Relaxed structures from a DFT study of these cases:
- an O vacancy with added F near the interface of amorphous HfO2 on amorphous In3GaZn2O8
- an O vacancy near the interface of amorphous HfO2 on amorphous In3GaZn2O8

They can include metastable forms and reference structures, such as a clean host or a free molecule. Learned potentials proposed many of the starting structures, and made any amorphous part.

A periodic cell (FGa10Hf40In30O159Zn20, charge +1), relaxed in r2SCAN:
260
Lattice="11 0 0 0 11 0 0 0 26.6804" pbc="T T T"
O 4.351 5.742 0.339
In 1.728 9.256 0.271
O 5.07 0.014 0.513
Ga 0.848 4.088 0.748
O 3.479 8.263 0.732
O 10.523 5.403 0.926
In 9.634 1.84 0.951
Zn 5.072 1.881 1.079
O 0.4 7.8 1.138
O 7.011 5.299 1.434
Zn 6.907 7.389 1.427
O 7.423 9.661 1.48
O 8.854 7.342 1.582
In 9.619 9.388 1.8
O 0.585 2.617 1.913
O 0.707 10.227 1.912
In 1.894 0.967 1.977
O 1.948 5.049 2.002
In 4.875 9.509 1.958
In 3.669 6.507 2.126
Zn 7.229 0.427 2.27
O 3.577 2.18 2.418
In 8.888 5.275 2.353
Ga 0.738 6.46 2.409
O 9.242 0.411 2.475
O 6.43 2.278 2.509
Zn 5.923 4.121 2.457
O 9.153 3.211 2.779
O 5.399 7.613 2.773
O 3.143 10.425 2.928
Zn 3.033 3.805 3.327
O 2.121 7.344 3.3
O 4.612 5.023 3.487
O 5.8 10.714 3.538
O 10.519 5.926 3.68
In 1.552 9.258 3.696
Zn 4.264 0.872 3.814
O 10.273 9.094 3.905
Zn 7.751 2.45 3.964
In 0.004 3.415 3.985
O 0.702 1.31 4.261
O 7.904 5.631 4.259
In 9.969 0.143 4.503
In 5.794 6.577 4.675
In 9.265 7.382 4.706
O 1.864 3.953 4.834
O 8.023 0.698 4.933
O 7.306 8.093 4.91
In 6.66 9.95 5.312
O 3.525 1.391 5.468
O 7.076 3.111 5.685
O 9.814 3.687 5.663
O 3.859 6.922 5.676
O 1.878 9.324 5.749
Ga 8.107 4.67 5.879
In 1.562 1.216 6.213
In 2.624 5.291 6.246
O 4.766 9.743 6.321
O 6.34 5.521 6.399
O 10.684 0.073 6.514
Ga 3.386 8.492 6.503
O 9.936 7.947 6.599
Ga 4.284 0.452 6.87
In 7.659 1.427 6.933
Zn 5.518 3.603 6.867
Zn 0.349 9.209 6.957
O 7.496 10.353 7.203
O 5.603 1.585 7.42
O 3.848 4.246 7.515
O 8.845 5.349 7.479
O 1.025 5.59 7.514
In 10.603 4.003 7.66
O 2.767 0.358 7.884
O 0.873 2.286 7.929
Ga 9.156 7.091 7.983
O 9.093 2.314 8.087
Zn 6.425 6.06 8.21
O 2.898 8.123 8.248
In 10.358 0.604 8.563
O 6.383 4.065 8.824
O 7.559 7.574 8.818
O 0.569 9.807 8.837
Zn 1.532 6.777 8.979
In 7.059 9.709 9.1
Zn 2.181 1.938 9.334
Zn 5.452 1.304 9.418
O 10.328 7.082 9.431
In 2.728 9.834 9.485
In 4.364 4.46 9.563
O 4.978 10.381 9.61
O 7.32 1.103 9.726
In 8.044 3.289 9.746
O 10.072 4.198 9.786
O 9.115 9.97 9.761
O 4.026 2.443 9.882
O 5.346 6.407 9.872
O 2.714 5.682 10.205
Ga 10.634 8.886 10.252
O 10.455 1.161 10.547
O 2.351 0.462 10.74
O 1.365 8.016 10.656
Ga 9.85 5.827 10.757
In 7.048 7.105 11.063
In 3.856 7.193 11.128
O 1.682 2.965 11.199
O 8.086 5.332 11.214
O 6.693 9.13 11.168
In 8.564 0.48 11.29
In 10.631 2.995 11.588
F 9.181 7.69 11.588
O 3.558 9.148 11.587
Ga 5.174 10.13 11.587
O 8.518 2.679 11.746
Zn 0.821 0.38 11.878
In 3.603 1.93 11.919
In 2.07 4.827 12.034
O 4.104 4.098 12.064
O 10.863 9.672 12.073
O 5.46 0.903 12.244
O 10.909 5.224 12.158
O 5.498 6.786 12.597
In 1.456 8.355 12.729
Zn 8.085 4.178 12.914
O 2.695 6.599 13.127
O 10.878 1.504 13.207
O 8.151 10.775 13.151
Ga 5.024 5.111 13.265
O 2.628 1.01 13.57
O 5.232 9.839 13.634
In 9.486 9.084 13.672
O 6.438 4.108 13.813
O 10.851 7.455 13.822
O 1.328 4.011 13.919
Zn 6.012 8.087 14.03
Hf 6.348 0.433 14.242
O 7.896 7.856 14.156
O 9.308 4.42 14.4
Hf 10.989 5.585 14.375
Zn 3.424 10.36 14.354
Hf 1.287 2.199 14.605
O 2.296 8.766 14.629
Zn 9.769 0.759 14.768
O 4.309 5.267 14.983
O 5.201 1.945 15.105
O 10.845 10.125 15.17
Hf 3.151 6.976 15.306
O 8.004 0.469 15.492
Zn 8.27 6.729 15.622
O 10.596 2.293 15.735
O 4.909 7.946 15.653
Hf 5.814 3.903 15.788
O 1.496 5.896 15.818
O 5.663 10.704 16.108
O 2.495 2.483 16.196
O 9.991 5.926 16.212
O 2.83 10.853 16.202
O 7.504 2.845 16.396
Hf 9.322 3.803 16.443
O 6.896 5.497 16.376
Hf 1.224 9.607 16.612
Hf 4.258 1.191 16.82
O 7.609 7.943 17.09
O 2.386 7.876 17.205
Hf 5.776 8.93 17.207
Hf 7.771 0.973 17.39
O 4.645 3.412 17.359
O 10.71 8.226 17.444
O 0.155 4.128 17.586
Hf 0.627 6.398 17.657
O 9.421 10.702 17.719
Hf 2.038 3.34 17.919
O 9.274 2.131 18.209
O 8.644 4.679 18.17
O 5.899 1.271 18.285
Hf 7.069 6.016 18.354
O 5.246 7.392 18.422
Hf 8.988 8.817 18.391
O 1.194 10.644 18.402
O 4.422 9.928 18.486
O 7.162 10.039 18.515
O 3.336 1.861 18.646
O 2.188 5.206 18.716
O 0.899 2.146 19.122
Hf 10.483 0.572 19.224
O 5.98 4.803 19.349
Hf 5.219 2.992 19.435
Hf 10.056 3.705 19.447
Hf 3.59 8.177 19.406
O 10.675 5.875 19.51
O 8.311 7.185 19.519
O 1.49 7.731 19.744
O 9.975 9.483 20.041
Hf 5.867 10.712 20.035
Hf 2.474 0.68 20.078
O 6.825 2.407 20.468
O 4.489 1.055 20.711
O 9.811 1.968 20.695
O 8.692 4.514 20.712
Hf 1.527 5.796 20.654
O 3.617 6.587 20.671
O 2.69 9.73 20.739
O 5.041 9.039 20.88
O 0.615 0.192 20.994
O 0.484 4.003 21.041
O 4.277 3.693 21.133
Hf 9.288 6.353 21.16
Hf 0.685 9.079 21.203
O 7.288 10.644 21.39
O 2.283 1.924 21.707
O 0.103 6.988 21.884
Hf 7.479 3.463 21.969
Hf 0.299 2.148 22.084
O 8.024 7.623 22.101
Hf 4.401 5.494 22.222
O 6.416 5.191 22.386
O 2.257 5.639 22.547
Hf 4.136 2.151 22.648
Hf 3.896 9.134 22.605
Hf 8.203 9.536 22.672
O 1.96 8.568 22.829
O 10.221 9.401 22.811
O 4.195 0.033 23.108
O 8.869 5.382 23.078
O 6.183 2.351 23.232
O 8.892 2.618 23.26
O 4.812 7.373 23.27
O 4.035 4.053 23.626
O 0.596 0.679 23.723
O 0.433 3.256 23.811
Hf 7.26 6.59 23.806
Hf 1.354 6.869 23.84
O 7.276 8.655 24.272
O 8.616 10.931 24.254
Hf 9.725 4.212 24.539
O 3.208 1.834 24.551
Hf 7.519 1.711 24.675
Hf 10.508 10.252 24.7
O 6.134 0.194 24.921
O 10.934 5.909 24.915
O 3.749 9.201 24.858
O 5.756 5.794 25.003
O 2.81 6.308 25.06
O 0.588 8.505 25.25
Hf 4.128 0.124 25.261
Hf 1.174 1.902 25.266
O 8.046 3.515 25.482
O 8.407 6.266 25.495
Hf 3.872 4.318 25.6
Hf 4.492 7.385 25.604
Hf 7.285 9.9 26.083
O 10.85 0.576 26.205
O 10.604 3.137 26.199
O 9.291 9.155 26.222
O 5.306 3.143 26.341
O 2.179 3.512 26.283
Zn 6.771 4.691 26.309
Hf 10.032 7.117 26.361
O 2.39 0.314 26.51
O 7.933 0.972 26.641
O 6.046 8.296 26.568

A periodic cell (FGa10Hf40In30O159Zn20, net moment 1 μB), relaxed in r2SCAN:
260
Lattice="11 0 0 0 11 0 0 0 26.6804" pbc="T T T"
O 4.337 5.73 0.323
In 1.723 9.251 0.27
O 5.067 10.998 0.5
Ga 0.833 4.081 0.741
O 3.474 8.251 0.718
In 9.617 1.833 0.947
O 10.501 5.387 0.903
Zn 5.06 1.866 1.074
O 0.405 7.774 1.121
O 6.993 5.289 1.426
Zn 6.899 7.381 1.417
O 7.414 9.65 1.47
O 8.848 7.331 1.561
In 9.611 9.373 1.798
O 0.561 2.608 1.894
O 0.696 10.204 1.903
In 1.862 0.957 2.011
O 1.933 5.036 1.996
In 4.86 9.499 1.956
In 3.659 6.491 2.113
Zn 7.223 0.402 2.296
In 8.874 5.265 2.34
O 3.559 2.168 2.403
Ga 0.731 6.45 2.407
O 9.234 0.396 2.465
O 6.406 2.253 2.512
Zn 5.92 4.104 2.463
O 9.126 3.196 2.757
O 5.389 7.599 2.754
O 3.132 10.412 2.926
Zn 3.02 3.789 3.325
O 2.118 7.33 3.296
O 4.593 5.01 3.474
O 5.789 10.687 3.539
O 10.509 5.902 3.669
In 1.548 9.244 3.709
Zn 4.271 0.871 3.795
O 10.267 9.072 3.899
Zn 7.739 2.437 3.963
In 10.978 3.41 3.969
O 0.703 1.294 4.225
O 7.884 5.614 4.244
In 9.962 0.129 4.494
In 5.775 6.566 4.66
In 9.253 7.366 4.708
O 1.846 3.908 4.838
O 8.011 0.682 4.928
O 7.289 8.071 4.914
In 6.65 9.929 5.323
O 3.531 1.387 5.449
O 9.788 3.682 5.649
O 7.048 3.095 5.679
O 3.854 6.905 5.689
O 1.876 9.281 5.763
Ga 8.079 4.657 5.869
In 1.562 1.266 6.187
In 2.598 5.279 6.224
O 4.756 9.723 6.345
O 6.31 5.495 6.378
O 10.696 0.084 6.497
Ga 3.38 8.466 6.529
O 9.903 7.954 6.606
Ga 4.271 0.443 6.854
In 7.636 1.416 6.929
Zn 5.483 3.587 6.86
Zn 0.329 9.21 6.932
O 7.487 10.342 7.214
O 5.581 1.578 7.427
O 3.8 4.215 7.503
O 8.817 5.342 7.476
O 0.994 5.593 7.489
In 10.579 4.004 7.642
O 2.757 0.373 7.876
O 0.858 2.297 7.919
Ga 9.116 7.085 7.979
O 9.067 2.327 8.076
Zn 6.347 6.062 8.174
O 2.894 8.102 8.289
In 10.352 0.624 8.53
O 6.326 4.085 8.832
O 7.507 7.551 8.811
O 0.572 9.816 8.816
Zn 1.494 6.75 8.967
In 7.047 9.695 9.112
Zn 2.147 1.95 9.342
Zn 5.419 1.3 9.417
O 10.316 7.088 9.422
In 4.287 4.449 9.549
In 2.731 9.859 9.465
O 4.969 10.367 9.631
O 7.292 1.121 9.709
In 8.008 3.312 9.723
O 10.056 4.19 9.783
O 5.215 6.424 9.806
O 9.101 9.967 9.762
O 3.996 2.432 9.903
O 2.617 5.628 10.237
Ga 10.653 8.9 10.195
O 10.441 1.18 10.514
O 2.317 0.453 10.734
Ga 9.82 5.808 10.726
O 1.367 8.019 10.689
In 6.896 7.033 10.998
In 3.7 7.218 11.062
O 1.645 2.95 11.197
O 8.038 5.327 11.169
O 6.667 9.077 11.193
In 8.556 0.54 11.251
F 9.075 7.663 11.507
In 10.606 3.004 11.607
O 3.541 9.16 11.647
Ga 5.162 10.114 11.6
O 8.487 2.703 11.743
Zn 0.784 0.375 11.857
In 3.566 1.908 11.938
O 10.795 9.655 12.045
O 4.04 4.061 12.105
In 2.022 4.778 12.115
O 5.441 0.888 12.249
O 10.859 5.27 12.166
O 5.341 6.769 12.542
In 1.37 8.354 12.787
Zn 8.053 4.221 12.895
O 8.082 10.728 13.062
O 10.798 1.475 13.155
O 2.534 6.573 13.215
Ga 4.96 5.102 13.267
In 9.167 8.901 13.257
O 2.589 0.978 13.563
O 5.222 9.856 13.693
O 6.4 4.124 13.791
O 10.704 7.538 13.872
O 1.185 3.916 13.95
Zn 5.87 8.041 13.988
O 7.732 7.705 14.054
Hf 6.35 0.44 14.238
Zn 3.385 10.364 14.342
O 9.212 4.587 14.4
Hf 10.975 5.608 14.378
Zn 9.764 0.733 14.717
Hf 1.174 2.021 14.694
O 2.245 8.771 14.68
O 4.302 5.294 15.006
O 5.184 1.944 15.087
O 8.066 0.415 15.421
Hf 3.129 6.99 15.358
O 0.462 10.921 15.373
Zn 8.272 6.718 15.569
O 10.424 2.413 15.673
O 4.895 7.974 15.673
Hf 5.811 3.905 15.77
O 1.477 5.91 15.838
O 2.45 2.392 16.22
O 9.993 5.967 16.243
O 5.83 10.777 16.183
O 3.098 10.737 16.287
O 7.48 2.807 16.361
Hf 9.252 3.871 16.427
O 6.937 5.464 16.376
Hf 1.36 9.738 16.679
Hf 4.33 1.217 16.854
O 7.639 7.96 17.038
Hf 5.805 8.946 17.204
Hf 7.782 0.931 17.341
O 4.653 3.414 17.343
O 2.495 7.835 17.28
O 10.793 8.299 17.373
O 0.131 4.121 17.583
Hf 0.642 6.429 17.666
O 9.475 10.698 17.668
Hf 2.013 3.328 17.912
O 9.23 2.095 18.249
O 8.62 4.663 18.201
O 5.936 1.286 18.319
Hf 7.07 6.033 18.349
Hf 9.036 8.82 18.338
O 5.304 7.4 18.427
O 4.484 9.914 18.521
O 7.218 10.038 18.521
O 1.284 10.68 18.471
O 3.352 1.888 18.672
O 2.182 5.193 18.713
O 0.885 2.147 19.116
Hf 10.48 0.575 19.236
O 5.971 4.828 19.34
Hf 5.233 3.01 19.447
Hf 10.045 3.69 19.432
Hf 3.598 8.159 19.376
O 10.674 5.882 19.496
O 8.339 7.2 19.486
O 1.483 7.727 19.733
O 10.007 9.493 19.998
Hf 5.896 10.709 20.043
Hf 2.497 0.68 20.093
O 6.825 2.451 20.499
Hf 1.523 5.787 20.643
O 4.513 1.048 20.724
O 9.82 1.953 20.705
O 8.703 4.513 20.717
O 3.62 6.586 20.652
O 2.714 9.714 20.731
O 5.08 9.045 20.908
O 0.631 0.19 21.005
O 0.481 4.003 21.031
O 4.272 3.698 21.131
Hf 9.29 6.354 21.143
Hf 0.699 9.079 21.195
O 7.332 10.667 21.384
O 2.291 1.933 21.712
O 0.1 6.986 21.875
Hf 7.493 3.488 21.996
Hf 0.308 2.149 22.09
O 8.027 7.618 22.088
Hf 4.395 5.5 22.215
O 6.408 5.203 22.379
O 2.255 5.641 22.533
Hf 3.904 9.135 22.597
Hf 4.145 2.155 22.651
Hf 8.208 9.532 22.665
O 1.962 8.565 22.818
O 10.224 9.4 22.793
O 4.184 0.036 23.107
O 8.855 5.366 23.07
O 6.186 2.361 23.241
O 8.905 2.61 23.267
O 4.804 7.366 23.267
O 4.033 4.057 23.617
O 0.599 0.677 23.721
O 0.441 3.257 23.809
Hf 7.256 6.589 23.803
Hf 1.35 6.869 23.832
O 8.618 10.922 24.244
O 7.271 8.651 24.258
Hf 9.726 4.205 24.54
O 3.214 1.843 24.554
Hf 7.522 1.701 24.673
Hf 10.507 10.246 24.695
O 3.752 9.196 24.849
O 6.131 0.186 24.907
O 10.93 5.907 24.898
O 5.756 5.788 24.996
O 2.803 6.301 25.045
O 0.587 8.501 25.237
Hf 4.122 0.12 25.258
Hf 1.173 1.89 25.273
O 8.038 3.512 25.474
O 8.405 6.261 25.481
Hf 3.862 4.303 25.592
Hf 4.485 7.376 25.595
Hf 7.277 9.894 26.078
O 10.84 0.563 26.198
O 10.594 3.12 26.183
O 9.285 9.146 26.207
O 5.296 3.13 26.334
O 2.164 3.513 26.275
Zn 6.757 4.677 26.304
Hf 10.027 7.111 26.352
O 2.381 0.31 26.497
O 6.046 8.281 26.547
O 7.926 0.962 26.625

A periodic cell (FGa10Hf40In30O159Zn20, charge +1), relaxed in r2SCAN:
260
Lattice="11 0 0 0 11 0 0 0 26.6804" pbc="T T T"
O 4.346 5.741 0.336
In 1.723 9.253 0.267
O 5.065 0.015 0.518
Ga 0.841 4.085 0.749
O 3.47 8.259 0.732
In 9.629 1.837 0.95
O 10.515 5.398 0.926
Zn 5.059 1.881 1.078
O 0.399 7.794 1.138
O 7.003 5.299 1.434
Zn 6.902 7.387 1.424
O 7.419 9.652 1.48
O 8.85 7.338 1.588
In 9.612 9.384 1.798
O 0.577 2.615 1.916
O 0.697 10.221 1.91
In 1.883 0.961 1.977
O 1.94 5.046 2.001
In 4.866 9.503 1.954
In 3.657 6.505 2.118
Zn 7.216 0.425 2.253
In 8.879 5.267 2.348
O 3.564 2.174 2.415
Zn 5.912 4.117 2.448
Ga 0.728 6.454 2.41
O 9.232 0.407 2.474
O 6.412 2.272 2.515
O 9.137 3.201 2.774
O 5.388 7.608 2.769
O 3.133 10.419 2.927
Zn 3.021 3.801 3.316
O 2.113 7.335 3.306
O 4.599 5.018 3.479
O 5.792 10.706 3.534
O 10.509 5.917 3.68
In 1.543 9.251 3.69
Zn 4.261 0.869 3.804
O 10.263 9.086 3.905
Zn 7.736 2.437 3.965
In 10.989 3.404 3.977
O 0.691 1.297 4.254
O 7.891 5.621 4.255
In 9.952 0.138 4.495
In 5.777 6.569 4.662
In 9.248 7.373 4.695
O 1.85 3.937 4.824
O 8.008 0.687 4.938
O 7.289 8.08 4.913
In 6.645 9.938 5.308
O 3.517 1.378 5.46
O 9.795 3.677 5.65
O 7.055 3.097 5.687
O 3.846 6.911 5.682
O 1.863 9.313 5.747
Ga 8.085 4.655 5.873
In 1.556 1.202 6.201
In 2.602 5.282 6.227
O 4.749 9.726 6.324
O 6.311 5.502 6.379
O 10.669 0.062 6.501
Ga 3.365 8.479 6.507
O 9.902 7.934 6.598
Ga 4.27 0.438 6.863
In 7.631 1.412 6.938
Zn 5.489 3.588 6.868
Zn 0.321 9.193 6.931
O 7.47 10.338 7.206
O 5.578 1.577 7.423
O 3.811 4.231 7.505
O 8.82 5.326 7.479
O 0.998 5.579 7.493
In 10.586 3.989 7.642
O 2.756 0.345 7.88
O 0.857 2.273 7.912
Ga 9.113 7.071 7.974
O 9.071 2.318 8.071
Zn 6.331 6.059 8.178
O 2.866 8.103 8.254
In 10.345 0.612 8.535
O 6.326 4.077 8.831
O 7.505 7.543 8.8
O 0.563 9.808 8.807
Zn 1.5 6.744 8.97
In 7.044 9.684 9.104
Zn 2.14 1.929 9.343
Zn 5.422 1.295 9.422
O 10.312 7.081 9.415
In 2.73 9.828 9.477
In 4.285 4.44 9.56
O 4.979 10.361 9.613
O 7.297 1.122 9.696
In 8.013 3.312 9.72
O 9.095 9.964 9.748
O 10.06 4.179 9.775
O 5.213 6.415 9.816
O 3.991 2.422 9.892
O 2.615 5.623 10.235
Ga 10.646 8.894 10.188
O 10.439 1.172 10.513
O 2.312 0.437 10.729
Ga 9.822 5.797 10.718
O 1.361 8.023 10.675
In 6.902 7.026 10.998
In 3.707 7.181 11.117
In 8.552 0.536 11.249
O 1.644 2.937 11.187
O 8.039 5.317 11.156
O 6.672 9.069 11.18
F 9.072 7.655 11.498
In 10.606 2.994 11.612
O 3.552 9.146 11.606
Ga 5.168 10.105 11.593
O 8.486 2.699 11.734
Zn 0.785 0.369 11.863
In 3.565 1.898 11.932
O 10.788 9.649 12.036
O 4.046 4.06 12.087
In 2.018 4.761 12.113
O 5.441 0.881 12.231
O 10.857 5.257 12.157
O 5.366 6.756 12.55
In 1.358 8.341 12.778
Zn 8.046 4.209 12.894
O 8.075 10.717 13.053
O 10.793 1.466 13.155
O 2.566 6.575 13.165
Ga 4.961 5.088 13.269
In 9.165 8.895 13.253
O 2.584 0.97 13.552
O 5.217 9.85 13.678
O 6.396 4.104 13.789
O 1.182 3.907 13.94
O 10.7 7.523 13.856
Zn 5.875 8.04 13.998
O 7.736 7.702 14.054
Hf 6.346 0.435 14.241
Zn 3.383 10.36 14.343
O 9.206 4.569 14.396
Hf 10.962 5.593 14.375
Zn 9.764 0.727 14.728
Hf 1.174 2.01 14.699
O 2.248 8.761 14.655
O 4.297 5.291 15
O 5.178 1.936 15.085
O 8.062 0.407 15.418
Hf 3.13 6.995 15.359
O 0.466 10.915 15.368
Zn 8.266 6.717 15.577
O 10.426 2.41 15.672
O 4.896 7.973 15.675
Hf 5.808 3.899 15.774
O 1.472 5.912 15.817
O 2.448 2.385 16.22
O 9.987 5.958 16.236
O 5.826 10.769 16.178
O 3.094 10.727 16.284
O 7.476 2.8 16.361
Hf 9.246 3.863 16.432
O 6.933 5.458 16.378
Hf 1.356 9.734 16.69
Hf 4.327 1.208 16.856
O 7.638 7.957 17.043
Hf 5.806 8.943 17.21
Hf 7.782 0.927 17.342
O 4.65 3.409 17.343
O 2.486 7.833 17.266
O 10.79 8.292 17.375
O 0.131 4.122 17.581
Hf 0.64 6.42 17.656
O 9.477 10.697 17.67
Hf 2.014 3.325 17.913
O 9.23 2.096 18.247
O 8.621 4.663 18.204
O 5.936 1.282 18.319
Hf 9.036 8.817 18.344
Hf 7.068 6.03 18.353
O 5.302 7.398 18.431
O 4.483 9.915 18.524
O 7.218 10.037 18.524
O 1.282 10.679 18.475
O 3.351 1.884 18.674
O 2.18 5.194 18.709
O 0.884 2.149 19.121
Hf 10.478 0.577 19.24
O 5.973 4.822 19.345
Hf 5.232 3.005 19.45
Hf 10.046 3.693 19.435
Hf 3.606 8.162 19.392
O 10.676 5.886 19.497
O 8.335 7.199 19.492
O 1.493 7.732 19.74
O 10.009 9.492 20.002
Hf 5.896 10.711 20.046
Hf 2.495 0.683 20.1
O 6.823 2.441 20.504
Hf 1.526 5.79 20.643
O 4.511 1.048 20.73
O 9.817 1.958 20.708
O 8.706 4.515 20.726
O 3.624 6.58 20.657
O 2.714 9.72 20.743
O 5.075 9.043 20.91
O 0.628 0.195 21.009
O 0.482 4.005 21.035
O 4.279 3.696 21.14
Hf 9.292 6.358 21.145
Hf 0.7 9.082 21.2
O 7.327 10.664 21.393
O 2.292 1.935 21.721
O 0.102 6.989 21.879
Hf 7.492 3.483 21.995
Hf 0.307 2.154 22.089
O 8.028 7.621 22.096
Hf 4.398 5.498 22.22
O 6.412 5.203 22.388
O 2.257 5.642 22.538
Hf 3.903 9.139 22.603
Hf 4.147 2.156 22.656
Hf 8.205 9.534 22.675
O 1.961 8.568 22.828
O 10.221 9.406 22.802
O 4.193 0.038 23.119
O 8.863 5.374 23.083
O 6.19 2.362 23.254
O 8.902 2.615 23.278
O 4.799 7.371 23.277
O 4.035 4.059 23.628
O 0.601 0.679 23.728
O 0.44 3.26 23.817
Hf 7.262 6.589 23.806
Hf 1.353 6.868 23.833
O 7.272 8.649 24.274
O 8.616 10.923 24.264
Hf 9.727 4.21 24.545
O 3.214 1.843 24.563
Hf 7.523 1.709 24.683
Hf 10.51 10.252 24.697
O 6.134 0.191 24.926
O 10.934 5.91 24.913
O 3.745 9.202 24.864
O 5.76 5.796 25.004
O 2.804 6.304 25.058
O 0.586 8.504 25.247
Hf 4.127 0.124 25.265
Hf 1.175 1.9 25.271
O 8.05 3.511 25.495
O 8.407 6.265 25.499
Hf 3.865 4.314 25.6
Hf 4.487 7.382 25.596
Hf 7.284 9.893 26.081
O 10.845 0.573 26.206
O 10.604 3.132 26.202
O 9.29 9.15 26.223
O 5.303 3.148 26.35
O 2.176 3.51 26.291
Zn 6.768 4.69 26.307
Hf 10.031 7.114 26.36
O 2.384 0.313 26.512
O 6.036 8.296 26.569
O 7.925 0.966 26.652
